Relaxed structures: Im-3m Ta(110) on P63/mmc Pm(0001)

8 cells of Ta(110) on 5 of Pm(0001), with [001] along [1-100]; the film is strained by −1.8% and −3.8% in the plane and +3.2% along its normal. The learned potential PET-MAD placed the film on the substrate, for up to three pairs of terminations. DFT then relaxed up to 6 Å on each side of the interface, with the rest of the substrate held and the rest of the film rigid, and the same atoms of each slab alone.

The interface (Pm20Ta40), relaxed in r2SCAN+rVV10:
60
Lattice="0 6.3401 0 -9.1512 -3.1701 0 0 0 34.56" pbc="T T F"
Pm -9.136 -1.063 6.807
Pm -5.476 -1.063 6.807
Pm -7.306 2.107 6.807
Pm -3.645 2.107 6.807
Pm -1.815 5.277 6.807
Pm -7.302 -0.009 9.665
Pm -3.641 -0.009 9.665
Pm -9.132 3.161 9.665
Pm -5.472 3.161 9.665
Pm -1.811 3.161 9.665
Pm -9.136 -1.092 12.593
Pm -5.481 -1.068 12.632
Pm -7.331 2.095 12.628
Pm -3.666 2.087 12.606
Pm -1.837 5.284 12.614
Pm -7.279 -2.164 15.542
Pm -9.143 0.974 15.543
Pm -1.824 1.043 15.536
Pm -3.669 4.155 15.543
Pm -5.521 1.002 15.556
Ta -8.767 -1.449 18.301
Ta -4.115 1.723 18.321
Ta -1.859 3.337 18.28
Ta -4.193 -1.406 18.404
Ta -6.484 0.137 18.376
Ta -1.873 0.095 18.403
Ta -8.696 1.772 18.41
Ta -6.398 3.299 18.372
Ta -8.735 -3.012 20.729
Ta -6.438 -1.44 20.728
Ta -8.725 0.138 20.72
Ta -4.152 0.151 20.729
Ta -6.447 1.734 20.73
Ta -1.869 1.741 20.713
Ta -4.155 3.311 20.721
Ta -1.862 4.893 20.725
Ta -8.729 -1.439 23.123
Ta -4.154 -1.439 23.123
Ta -6.441 0.147 23.123
Ta -1.866 0.147 23.123
Ta -8.729 1.732 23.123
Ta -4.154 1.732 23.123
Ta -6.441 3.317 23.123
Ta -1.866 3.317 23.123
Ta -8.729 -3.024 25.547
Ta -6.441 -1.439 25.547
Ta -8.729 0.146 25.547
Ta -4.153 0.146 25.547
Ta -6.441 1.731 25.547
Ta -1.865 1.731 25.547
Ta -4.153 3.316 25.547
Ta -1.865 4.901 25.547
Ta -8.725 -1.44 27.837
Ta -6.438 0.145 27.837
Ta -1.862 0.145 27.837
Ta -8.725 1.73 27.837
Ta -4.15 1.73 27.837
Ta -6.438 3.315 27.837
Ta -1.862 3.315 27.837
Ta -4.15 4.9 27.837

The strained slab of Im-3m Ta(110) alone (Ta40), relaxed in r2SCAN+rVV10:
40
Lattice="0 6.3401 0 -9.1512 -3.1701 0 0 0 23.04" pbc="T T F"
Ta -8.96 -1.862 6.799
Ta -6.672 -0.277 6.799
Ta -2.097 -0.277 6.799
Ta -8.96 1.308 6.799
Ta -4.385 1.308 6.799
Ta -6.672 2.893 6.799
Ta -2.096 2.893 6.799
Ta -4.385 4.478 6.799
Ta -6.671 -1.861 9.125
Ta -8.959 -0.277 9.125
Ta -4.384 -0.277 9.125
Ta -6.671 1.308 9.125
Ta -2.096 1.308 9.125
Ta -8.959 2.893 9.125
Ta -4.384 2.894 9.125
Ta -2.096 4.479 9.125
Ta -8.959 -1.862 11.521
Ta -6.671 -0.277 11.521
Ta -2.096 -0.277 11.521
Ta -8.959 1.308 11.521
Ta -4.383 1.308 11.521
Ta -6.671 2.893 11.521
Ta -2.096 2.893 11.521
Ta -4.383 4.478 11.521
Ta -6.671 -1.862 13.945
Ta -8.959 -0.277 13.945
Ta -4.383 -0.277 13.945
Ta -6.671 1.308 13.945
Ta -2.095 1.308 13.945
Ta -8.959 2.893 13.945
Ta -4.383 2.893 13.945
Ta -2.095 4.478 13.945
Ta -8.955 -1.863 16.235
Ta -6.668 -0.278 16.235
Ta -2.092 -0.278 16.235
Ta -8.955 1.307 16.235
Ta -4.38 1.307 16.235
Ta -6.668 2.892 16.235
Ta -2.092 2.892 16.235
Ta -4.38 4.477 16.235
